Relaxed structures from a DFT study of these cases:
- (2,4-dimethylpentadienyl)(ethylcyclopentadienyl)ruthenium adsorbed on a full inhibitor layer of bis(dimethylamino)dimethylsilane (bound by SiMe2(NMe2)2 → SiC4H12N* + C2H6N*; 1.1 per nm²) on bare TiN(100)
- the reaction [C2H6N]* + Ru(EtCp)(dmpd) → dmpd* + [C2H6N]Ru(EtCp) (Ru(EtCp)(dmpd) = (2,4-dimethylpentadienyl)(ethylcyclopentadienyl)ruthenium) at a full inhibitor layer of bis(dimethylamino)dimethylsilane (bound by SiMe2(NMe2)2 → SiC4H12N* + C2H6N*; 1.1 per nm²) on bare TiN(100)
- (2,4-dimethylpentadienyl)(ethylcyclopentadienyl)ruthenium adsorbed on a full inhibitor layer of bis(dimethylamino)dimethylsilane (bound by SiMe2(NMe2)2 → SiC4H12N* + C2H6N*; 1.1 per nm²), less one molecule per cell, on bare TiN(100)
- the reaction Ru(EtCp)(dmpd) → Ru(EtCp)* + dmpd* (Ru(EtCp)(dmpd) = (2,4-dimethylpentadienyl)(ethylcyclopentadienyl)ruthenium) at a full inhibitor layer of bis(dimethylamino)dimethylsilane (bound by SiMe2(NMe2)2 → SiC4H12N* + C2H6N*; 1.1 per nm²), less one molecule per cell, on bare TiN(100)
- the reaction [C2H6N]* + Ru(EtCp)(dmpd) → dmpd* + [C2H6N]Ru(EtCp)* (Ru(EtCp)(dmpd) = (2,4-dimethylpentadienyl)(ethylcyclopentadienyl)ruthenium) at a full inhibitor layer of bis(dimethylamino)dimethylsilane (bound by SiMe2(NMe2)2 → SiC4H12N* + C2H6N*; 1.1 per nm²), less one molecule per cell, on bare TiN(100)

They can include metastable forms and reference structures, such as a clean host or a free molecule. Learned potentials proposed many of the starting structures, and made any amorphous part.

A slab (C26H56N84RuSi2Ti80), relaxed in r2SCAN+rVV10 with the first 80 atoms held:
249
Lattice="13.3585 0 0 0 13.3585 0 0 0 30" pbc="T T F"
N 0 0 6
N 6.679 0 6
Ti 4.676 0.668 6
Ti 11.355 0.668 6
N 2.672 1.336 6
N 9.351 1.336 6
Ti 0.668 2.004 6
Ti 7.347 2.004 6
N 5.343 2.672 6
N 12.023 2.672 6
Ti 3.34 3.34 6
Ti 10.019 3.34 6
N 1.336 4.008 6
N 8.015 4.008 6
Ti 6.011 4.676 6
Ti 12.691 4.676 6
N 4.008 5.343 6
N 10.687 5.343 6
Ti 2.004 6.011 6
Ti 8.683 6.011 6
N 0 6.679 6
N 6.679 6.679 6
Ti 4.676 7.347 6
Ti 11.355 7.347 6
N 2.672 8.015 6
N 9.351 8.015 6
Ti 0.668 8.683 6
Ti 7.347 8.683 6
N 5.343 9.351 6
N 12.023 9.351 6
Ti 3.34 10.019 6
Ti 10.019 10.019 6
N 1.336 10.687 6
N 8.015 10.687 6
Ti 6.011 11.355 6
Ti 12.691 11.355 6
N 4.008 12.023 6
N 10.687 12.023 6
Ti 2.004 12.691 6
Ti 8.683 12.691 6
Ti 0 0 8.112
Ti 6.679 0 8.112
N 4.676 0.668 8.112
N 11.355 0.668 8.112
Ti 2.672 1.336 8.112
Ti 9.351 1.336 8.112
N 0.668 2.004 8.112
N 7.347 2.004 8.112
Ti 5.343 2.672 8.112
Ti 12.023 2.672 8.112
N 3.34 3.34 8.112
N 10.019 3.34 8.112
Ti 1.336 4.008 8.112
Ti 8.015 4.008 8.112
N 6.011 4.676 8.112
N 12.691 4.676 8.112
Ti 4.008 5.343 8.112
Ti 10.687 5.343 8.112
N 2.004 6.011 8.112
N 8.683 6.011 8.112
Ti 0 6.679 8.112
Ti 6.679 6.679 8.112
N 4.676 7.347 8.112
N 11.355 7.347 8.112
Ti 2.672 8.015 8.112
Ti 9.351 8.015 8.112
N 0.668 8.683 8.112
N 7.347 8.683 8.112
Ti 5.343 9.351 8.112
Ti 12.023 9.351 8.112
N 3.34 10.019 8.112
N 10.019 10.019 8.112
Ti 1.336 10.687 8.112
Ti 8.015 10.687 8.112
N 6.011 11.355 8.112
N 12.691 11.355 8.112
Ti 4.008 12.023 8.112
Ti 10.687 12.023 8.112
N 2.004 12.691 8.112
N 8.683 12.691 8.112
Ti 4.694 0.665 10.236
Ti 11.391 0.658 10.208
N 2.677 1.333 10.242
N 9.36 1.338 10.235
Ti 0.661 1.976 10.216
Ti 7.327 1.993 10.229
N 5.341 2.669 10.23
N 12.024 2.672 10.237
Ti 3.348 3.325 10.225
Ti 10.024 3.355 10.228
N 1.332 4.002 10.241
N 8.013 4.008 10.231
Ti 6.004 4.668 10.223
Ti 12.67 4.694 10.238
N 10.686 5.344 10.238
N 4.006 5.35 10.237
Ti 2 6.017 10.224
Ti 8.711 6.018 10.23
N -0.001 6.679 10.235
N 6.679 6.679 10.237
Ti 11.354 7.332 10.22
Ti 4.678 7.373 10.201
N 2.671 8.019 10.232
N 9.342 8.019 10.234
Ti 0.657 8.676 10.222
Ti 7.315 8.697 10.225
N 12.024 9.357 10.236
Ti 3.377 10.013 10.221
Ti 10.025 10.007 10.219
N 1.344 10.684 10.233
N 8.018 10.687 10.233
Ti 6.009 11.351 10.224
Ti 12.701 11.384 10.203
N 4.003 12.026 10.241
N 10.683 12.025 10.235
Ti 1.98 12.705 10.217
Ti 8.664 12.699 10.222
N 6.679 13.353 10.234
N 0.002 0 10.253
N 5.344 9.354 10.254
Ti 2.58 1.365 12.232
Ti 9.366 1.364 12.218
Ti 12.05 2.654 12.226
Ti 5.364 2.771 12.242
Ti 1.343 4.013 12.222
Ti 8.013 4.009 12.214
Ti 3.977 5.352 12.225
Ti 0.099 6.657 12.239
Ti 6.665 6.658 12.222
Ti 2.681 8.036 12.224
Ti 9.266 8.057 12.222
Ti 12.047 9.436 12.214
Ti 1.328 10.687 12.212
Ti 8.018 10.684 12.22
Ti 3.98 11.938 12.223
Ti 10.666 12.033 12.22
N 11.351 0.667 12.348
Ti 10.64 5.229 12.314
N 4.668 7.328 12.327
N 12.682 11.34 12.346
N 6.012 11.363 12.338
Ti 6.808 13.33 12.298
N 0.666 2.011 12.376
N 7.348 2.01 12.365
N 3.333 3.337 12.39
N 10.019 3.318 12.405
N 6.007 4.69 12.396
N 12.698 4.679 12.381
N 2.011 6.019 12.398
N 8.676 6.021 12.367
N 0.665 8.692 12.382
N 7.345 8.681 12.392
N 3.332 10.025 12.355
N 10.022 10.02 12.381
N 2.017 12.684 12.351
N 8.711 12.69 12.388
Ti 5.354 9.34 12.516
Ti 0 13.327 12.52
N 4.667 0.666 12.659
N 11.357 7.373 12.676
Si 4.986 0.676 14.364
Si 11.31 7.121 14.383
H 5.522 3.199 14.55
N 5.18 9.215 14.52
N 13.337 13.208 14.517
N 6.642 0.033 14.627
N 10.676 5.465 14.662
H 3.09 9.357 14.664
H 1.105 11.45 14.718
H 7.593 1.916 14.811
H 8.646 6.047 14.842
H 0.438 6.617 14.772
H 6.044 11.357 14.848
H 12.453 1.699 14.916
H 12.564 4.527 14.886
H 9.16 8.362 14.87
H 8.647 0.508 15.034
H 7.223 9.113 14.96
H 7.78 11.673 15.037
H 3.788 11.912 14.969
C 4.985 2.403 15.088
H 8.963 4.325 15.089
H 3.744 7.756 15.099
C 3.935 8.85 15.142
H 11.385 0.319 15.238
C 7.647 0.915 15.233
H 11.157 3.492 15.183
C 12.997 7.245 15.191
H 13.35 8.279 15.153
H 10.578 9.339 15.212
H 12.764 11.272 15.202
C 0.264 11.975 15.195
C 6.773 12.064 15.242
H 2.751 13.33 15.167
C 12.437 0.667 15.283
H 3.969 2.758 15.255
C 11.566 4.5 15.318
H 2.672 4.601 15.315
C 9.348 5.338 15.273
H 6.347 7.609 15.297
C 10.179 8.322 15.27
C 6.271 8.72 15.318
C 3.774 12.96 15.297
H 1.736 3.037 15.526
H 5.47 2.355 16.067
H 3.905 5.662 16.111
C 2.984 5.095 16.228
H 12.912 6.946 16.24
H 3.918 9.122 16.21
H 0.555 12.142 16.245
H 12.721 0.696 16.346
H 7.522 0.972 16.323
H 10.089 8.046 16.326
H 6.664 12.125 16.335
H 11.639 4.694 16.396
H 9.394 5.485 16.361
H 6.162 9.001 16.379
H 4.006 12.949 16.367
C 1.578 2.732 16.556
H 1.51 1.652 16.664
C 2.038 5.658 17.137
H 1.821 7.789 17.1
C 0.741 3.483 17.437
C 0.933 4.888 17.619
C 2.264 7.017 17.739
H 12.135 2.701 17.805
H 3.331 7.233 17.802
H 5.728 3.807 17.885
Ru 2.79 3.829 17.982
H 4.484 1.428 18.067
C 13.097 2.794 18.322
H 0.326 5.357 18.391
H 0.07 1.782 18.56
C 4.256 2.311 18.645
C 4.918 3.564 18.555
H 1.826 7.104 18.735
H 12.93 3.337 19.255
C 4.297 4.462 19.474
C 3.219 2.431 19.624
H 4.576 5.493 19.638
H 2.543 1.646 19.931
C 3.236 3.767 20.141
H 2.221 5.367 21.103
H 1.418 3.812 21.238
C 2.397 4.298 21.259
C 3.056 4.076 22.622
H 4.027 4.571 22.666
H 3.218 3.012 22.804
H 2.435 4.47 23.429

A slab (C26H56N84RuSi2Ti80), relaxed in r2SCAN+rVV10 with the first 80 atoms held:
249
Lattice="13.3585 0 0 0 13.3585 0 0 0 30" pbc="T T F"
N 0 0 6
N 6.679 0 6
Ti 4.676 0.668 6
Ti 11.355 0.668 6
N 2.672 1.336 6
N 9.351 1.336 6
Ti 0.668 2.004 6
Ti 7.347 2.004 6
N 5.343 2.672 6
N 12.023 2.672 6
Ti 3.34 3.34 6
Ti 10.019 3.34 6
N 1.336 4.008 6
N 8.015 4.008 6
Ti 6.011 4.676 6
Ti 12.691 4.676 6
N 4.008 5.343 6
N 10.687 5.343 6
Ti 2.004 6.011 6
Ti 8.683 6.011 6
N 0 6.679 6
N 6.679 6.679 6
Ti 4.676 7.347 6
Ti 11.355 7.347 6
N 2.672 8.015 6
N 9.351 8.015 6
Ti 0.668 8.683 6
Ti 7.347 8.683 6
N 5.343 9.351 6
N 12.023 9.351 6
Ti 3.34 10.019 6
Ti 10.019 10.019 6
N 1.336 10.687 6
N 8.015 10.687 6
Ti 6.011 11.355 6
Ti 12.691 11.355 6
N 4.008 12.023 6
N 10.687 12.023 6
Ti 2.004 12.691 6
Ti 8.683 12.691 6
Ti 0 0 8.112
Ti 6.679 0 8.112
N 4.676 0.668 8.112
N 11.355 0.668 8.112
Ti 2.672 1.336 8.112
Ti 9.351 1.336 8.112
N 0.668 2.004 8.112
N 7.347 2.004 8.112
Ti 5.343 2.672 8.112
Ti 12.023 2.672 8.112
N 3.34 3.34 8.112
N 10.019 3.34 8.112
Ti 1.336 4.008 8.112
Ti 8.015 4.008 8.112
N 6.011 4.676 8.112
N 12.691 4.676 8.112
Ti 4.008 5.343 8.112
Ti 10.687 5.343 8.112
N 2.004 6.011 8.112
N 8.683 6.011 8.112
Ti 0 6.679 8.112
Ti 6.679 6.679 8.112
N 4.676 7.347 8.112
N 11.355 7.347 8.112
Ti 2.672 8.015 8.112
Ti 9.351 8.015 8.112
N 0.668 8.683 8.112
N 7.347 8.683 8.112
Ti 5.343 9.351 8.112
Ti 12.023 9.351 8.112
N 3.34 10.019 8.112
N 10.019 10.019 8.112
Ti 1.336 10.687 8.112
Ti 8.015 10.687 8.112
N 6.011 11.355 8.112
N 12.691 11.355 8.112
Ti 4.008 12.023 8.112
Ti 10.687 12.023 8.112
N 2.004 12.691 8.112
N 8.683 12.691 8.112
Ti 4.694 0.665 10.236
Ti 11.392 0.658 10.209
N 2.678 1.333 10.243
N 9.361 1.338 10.235
Ti 0.662 1.976 10.216
Ti 7.326 1.993 10.229
N 5.341 2.669 10.228
N 12.024 2.672 10.237
Ti 3.348 3.325 10.226
Ti 10.024 3.355 10.228
N 1.332 4.002 10.242
N 8.013 4.008 10.23
Ti 6.003 4.667 10.224
Ti 12.671 4.693 10.238
N 10.686 5.344 10.238
N 4.006 5.35 10.238
Ti 2 6.017 10.225
Ti 8.711 6.018 10.229
N -0.001 6.679 10.235
N 6.679 6.678 10.237
Ti 11.353 7.332 10.218
Ti 4.678 7.373 10.201
N 2.671 8.019 10.232
N 9.342 8.019 10.234
Ti 0.657 8.676 10.223
Ti 7.315 8.697 10.224
N 12.025 9.357 10.236
Ti 3.376 10.013 10.222
Ti 10.025 10.007 10.219
N 1.344 10.684 10.234
N 8.018 10.687 10.233
Ti 6.009 11.351 10.225
Ti 12.701 11.384 10.203
N 4.003 12.027 10.241
N 10.682 12.025 10.235
Ti 1.979 12.705 10.219
Ti 8.663 12.699 10.222
N 6.678 13.354 10.234
N 0.003 0 10.254
N 5.343 9.355 10.255
Ti 2.58 1.364 12.233
Ti 9.366 1.364 12.217
Ti 12.05 2.655 12.226
Ti 5.364 2.771 12.242
Ti 1.343 4.013 12.224
Ti 8.013 4.009 12.213
Ti 3.976 5.352 12.227
Ti 0.099 6.657 12.239
Ti 6.665 6.658 12.221
Ti 2.681 8.037 12.225
Ti 9.266 8.057 12.221
Ti 12.047 9.436 12.214
Ti 1.328 10.687 12.214
Ti 8.018 10.684 12.219
Ti 3.98 11.938 12.224
Ti 10.665 12.033 12.219
N 11.352 0.667 12.349
Ti 10.64 5.23 12.314
N 4.668 7.328 12.325
N 12.681 11.339 12.342
N 6.012 11.363 12.339
Ti 6.808 13.33 12.298
N 0.666 2.011 12.377
N 7.349 2.01 12.363
N 3.332 3.338 12.389
N 10.019 3.319 12.404
N 6.008 4.69 12.395
N 12.697 4.679 12.381
N 2.012 6.019 12.401
N 8.676 6.021 12.366
N 0.664 8.692 12.381
N 7.346 8.681 12.391
N 3.332 10.025 12.357
N 10.022 10.02 12.38
N 2.016 12.686 12.354
N 8.711 12.69 12.388
Ti 5.355 9.339 12.518
Ti -0.001 13.326 12.522
N 4.668 0.666 12.66
N 11.356 7.373 12.676
Si 4.995 0.692 14.364
Si 11.308 7.123 14.382
H 5.495 3.233 14.503
N 5.189 9.21 14.52
N 13.328 13.179 14.52
N 6.648 0.042 14.626
N 10.674 5.466 14.658
H 3.094 9.287 14.655
H 1.175 11.471 14.693
H 7.612 1.918 14.802
H 8.643 6.044 14.841
H 0.434 6.622 14.777
H 12.3 1.592 14.944
H 12.565 4.537 14.885
H 9.155 8.363 14.867
H 6.038 11.37 14.851
H 8.657 0.503 15.027
H 7.235 9.152 14.956
H 7.775 11.677 15.041
H 3.784 11.94 14.97
C 5.004 2.428 15.071
H 8.964 4.323 15.09
H 3.799 7.714 15.117
C 3.952 8.813 15.144
H 2.761 0.005 15.186
H 11.339 0.128 15.227
C 7.66 0.918 15.227
H 11.163 3.492 15.169
C 12.992 7.25 15.194
H 13.344 8.285 15.155
H 10.573 9.338 15.216
H 12.839 11.208 15.164
C 0.308 11.947 15.174
C 6.771 12.073 15.245
C 12.362 0.555 15.291
H 3.988 2.762 15.284
H 2.632 4.507 15.283
C 11.565 4.501 15.312
C 9.346 5.336 15.271
H 6.384 7.643 15.332
C 10.173 8.322 15.269
C 6.29 8.753 15.326
C 3.782 12.986 15.306
H 1.655 2.966 15.483
H 5.537 2.405 16.025
H 3.891 5.53 16.085
C 2.956 4.985 16.201
H 12.905 6.954 16.244
H 3.92 9.102 16.208
H 0.587 12.105 16.23
H 7.538 0.979 16.318
H 10.081 8.042 16.324
H 6.66 12.137 16.337
H 12.63 0.582 16.359
H 11.631 4.69 16.391
H 9.395 5.485 16.359
H 6.179 9.057 16.381
H 4.019 12.964 16.375
C 1.487 2.666 16.513
H 1.386 1.588 16.615
H 1.875 7.711 17.041
C 2.021 5.574 17.103
C 0.662 3.437 17.388
C 0.89 4.836 17.571
H 12.04 2.679 17.736
C 2.276 6.932 17.697
H 4.549 1.439 17.838
H 3.349 7.111 17.783
Ru 2.711 3.719 17.948
H 5.643 3.897 17.998
C 12.994 2.774 18.266
H 0.274 5.326 18.322
H 13.314 1.764 18.529
C 4.236 2.236 18.494
C 4.822 3.526 18.594
H 1.821 7.044 18.683
H 12.819 3.336 19.186
C 3.154 2.181 19.432
H 2.519 1.326 19.617
C 4.119 4.263 19.591
H 4.338 5.277 19.89
C 3.082 3.433 20.122
H 1.242 5.52 20.471
H 1.279 3.108 21.178
C 2.168 3.738 21.267
C 1.76 5.2 21.377
H 2.628 5.848 21.509
H 2.664 3.431 22.197
H 1.098 5.358 22.229

A slab (C26H56N84RuSi2Ti80), relaxed in r2SCAN+rVV10 with the first 80 atoms held:
249
Lattice="13.3585 0 0 0 13.3585 0 0 0 30" pbc="T T F"
N 0 0 6
N 6.679 0 6
Ti 4.676 0.668 6
Ti 11.355 0.668 6
N 2.672 1.336 6
N 9.351 1.336 6
Ti 0.668 2.004 6
Ti 7.347 2.004 6
N 5.343 2.672 6
N 12.023 2.672 6
Ti 3.34 3.34 6
Ti 10.019 3.34 6
N 1.336 4.008 6
N 8.015 4.008 6
Ti 6.011 4.676 6
Ti 12.691 4.676 6
N 4.008 5.343 6
N 10.687 5.343 6
Ti 2.004 6.011 6
Ti 8.683 6.011 6
N 0 6.679 6
N 6.679 6.679 6
Ti 4.676 7.347 6
Ti 11.355 7.347 6
N 2.672 8.015 6
N 9.351 8.015 6
Ti 0.668 8.683 6
Ti 7.347 8.683 6
N 5.343 9.351 6
N 12.023 9.351 6
Ti 3.34 10.019 6
Ti 10.019 10.019 6
N 1.336 10.687 6
N 8.015 10.687 6
Ti 6.011 11.355 6
Ti 12.691 11.355 6
N 4.008 12.023 6
N 10.687 12.023 6
Ti 2.004 12.691 6
Ti 8.683 12.691 6
Ti 0 0 8.112
Ti 6.679 0 8.112
N 4.676 0.668 8.112
N 11.355 0.668 8.112
Ti 2.672 1.336 8.112
Ti 9.351 1.336 8.112
N 0.668 2.004 8.112
N 7.347 2.004 8.112
Ti 5.343 2.672 8.112
Ti 12.023 2.672 8.112
N 3.34 3.34 8.112
N 10.019 3.34 8.112
Ti 1.336 4.008 8.112
Ti 8.015 4.008 8.112
N 6.011 4.676 8.112
N 12.691 4.676 8.112
Ti 4.008 5.343 8.112
Ti 10.687 5.343 8.112
N 2.004 6.011 8.112
N 8.683 6.011 8.112
Ti 0 6.679 8.112
Ti 6.679 6.679 8.112
N 4.676 7.347 8.112
N 11.355 7.347 8.112
Ti 2.672 8.015 8.112
Ti 9.351 8.015 8.112
N 0.668 8.683 8.112
N 7.347 8.683 8.112
Ti 5.343 9.351 8.112
Ti 12.023 9.351 8.112
N 3.34 10.019 8.112
N 10.019 10.019 8.112
Ti 1.336 10.687 8.112
Ti 8.015 10.687 8.112
N 6.011 11.355 8.112
N 12.691 11.355 8.112
Ti 4.008 12.023 8.112
Ti 10.687 12.023 8.112
N 2.004 12.691 8.112
N 8.683 12.691 8.112
N 6.672 0.006 10.235
Ti 4.682 0.66 10.191
Ti 11.393 0.66 10.207
N 9.362 1.343 10.23
Ti 0.673 1.976 10.22
Ti 7.332 2.001 10.222
N 12.032 2.673 10.235
Ti 3.355 3.379 10.226
Ti 10.03 3.36 10.226
N 1.333 4.001 10.232
N 8.003 4.015 10.237
Ti 5.957 4.695 10.222
Ti 12.683 4.693 10.236
N 4.008 5.347 10.21
N 10.69 5.344 10.238
Ti 2.053 5.994 10.21
Ti 8.708 6.02 10.239
N 0.015 6.674 10.248
N 6.679 6.679 10.235
Ti 4.66 7.321 10.233
Ti 11.345 7.329 10.227
N 2.671 8.02 10.24
N 9.338 8.018 10.23
Ti 0.658 8.673 10.228
Ti 7.309 8.693 10.226
N 12.025 9.353 10.239
Ti 3.39 10.018 10.227
Ti 10.026 9.996 10.224
N 1.346 10.679 10.234
N 8.015 10.688 10.231
Ti 6.001 11.367 10.23
Ti 12.701 11.38 10.198
N 4.001 12.03 10.236
N 10.68 12.022 10.233
Ti 1.982 12.697 10.236
Ti 8.66 12.704 10.218
N 0.005 -0.001 10.257
N 2.684 1.341 10.26
N 5.337 2.671 10.252
N 5.342 9.345 10.257
Ti 2.582 1.352 12.248
Ti 9.368 1.369 12.21
Ti 12.056 2.661 12.223
Ti 5.341 2.787 12.243
Ti 1.354 4.01 12.243
Ti 8.027 4.006 12.214
Ti 6.639 6.64 12.223
Ti 0.081 6.663 12.233
Ti 2.689 8.028 12.233
Ti 9.261 8.051 12.241
Ti 12.052 9.417 12.22
Ti 1.324 10.681 12.216
Ti 8.017 10.698 12.211
Ti 10.658 12.027 12.215
Ti 6.808 0.013 12.304
N 11.352 0.667 12.336
N 3.347 3.359 12.331
Ti 10.659 5.231 12.323
N 2.023 6.009 12.334
N 4.657 7.314 12.349
N 3.341 10.015 12.348
N 12.677 11.327 12.319
N 6.022 11.379 12.322
Ti 3.989 11.93 12.251
N 0.67 2.002 12.366
N 7.347 2.029 12.355
N 10.024 3.321 12.396
N 5.985 4.689 12.38
N 12.706 4.677 12.361
N 8.672 6.012 12.364
N 0.672 8.683 12.388
N 7.347 8.68 12.368
N 10.021 10.023 12.378
N 2.003 12.692 12.37
N 8.706 12.702 12.379
Ti 5.394 9.334 12.536
Ti 13.335 13.323 12.543
N 11.38 7.363 12.72
N 4.65 0.73 12.757
Ti 3.935 5.367 12.896
H 1.619 4.107 14.316
H 4.127 11.194 14.333
Si 4.89 0.333 14.43
Si 11.064 7.169 14.42
H 8.622 8.026 14.439
N 5.381 9.323 14.507
N 13.145 13.064 14.517
N 6.669 0.092 14.592
N 10.699 5.427 14.646
H 1.368 5.981 14.588
H 6.296 6.603 14.629
H 1.204 11.51 14.617
H 3.287 9.463 14.679
H 6.465 11.387 14.734
H 2.669 2.791 14.754
H 8.599 5.639 14.823
H 8.54 1.006 14.885
H 11.581 1.065 14.893
H 7.168 2.126 14.904
H 6.581 3.926 14.943
H 12.732 4.854 14.891
H 7.409 9.651 14.912
C 4.022 12.114 14.911
C 9.562 8.123 14.994
H 8.127 11.988 14.973
H 11.549 3.557 15.097
C 2.347 3.767 15.112
H 9.223 4.001 15.083
H 2.16 7.522 15.072
H 9.799 9.187 15.067
H 12.915 11.041 15.095
C 0.299 11.865 15.124
H 2.967 12.348 15.05
H 11.137 12.724 15.122
C 11.964 0.104 15.241
C 7.494 1.135 15.201
C 2.097 6.448 15.244
C 4.149 9.04 15.205
C 7.064 12.172 15.176
C 11.747 4.619 15.286
C 9.413 5.067 15.257
H 3.984 7.966 15.295
C 5.925 5.999 15.447
H 12.69 8.762 15.361
C 6.52 9.241 15.388
Ru 3.844 5.253 15.469
H 0.176 2.124 15.643
C 6.077 4.586 15.631
H 13.318 7.131 15.563
C 12.408 7.726 15.577
H 6.776 8.224 15.695
H 3.162 1.251 15.824
C 4.244 1.39 15.796
H 4.445 2.458 15.799
H 4.42 11.827 15.889
H 9.31 7.763 15.998
H 4.149 9.476 16.218
H 0.568 12.015 16.182
H 12.155 0.18 16.322
H 7.477 1.059 16.295
C 1.463 3.68 16.321
H 9.419 5.231 16.343
H 6.347 9.806 16.319
H 6.925 12.163 16.266
H 11.759 4.771 16.371
C 0.654 2.453 16.57
C 2.146 5.997 16.608
C 5.311 6.515 16.622
H 12.008 7.7 16.597
H 4.628 0.937 16.715
H 1.285 1.611 16.878
H 5.129 7.543 16.866
C 5.66 4.265 16.966
C 1.378 4.811 17.034
H 6.07 2.172 17.196
H 13.25 2.6 17.339
H 2.97 7.857 17.368
C 5.144 5.433 17.531
C 2.341 7.03 17.693
C 6.005 3.071 17.796
H 8.149 3.415 17.753
H 0.742 4.891 17.916
H 1.36 7.452 17.953
H 5.224 2.902 18.543
C 7.355 3.281 18.492
H 4.735 5.504 18.529
H 2.761 6.609 18.608
H 7.613 2.42 19.115
H 7.338 4.17 19.124
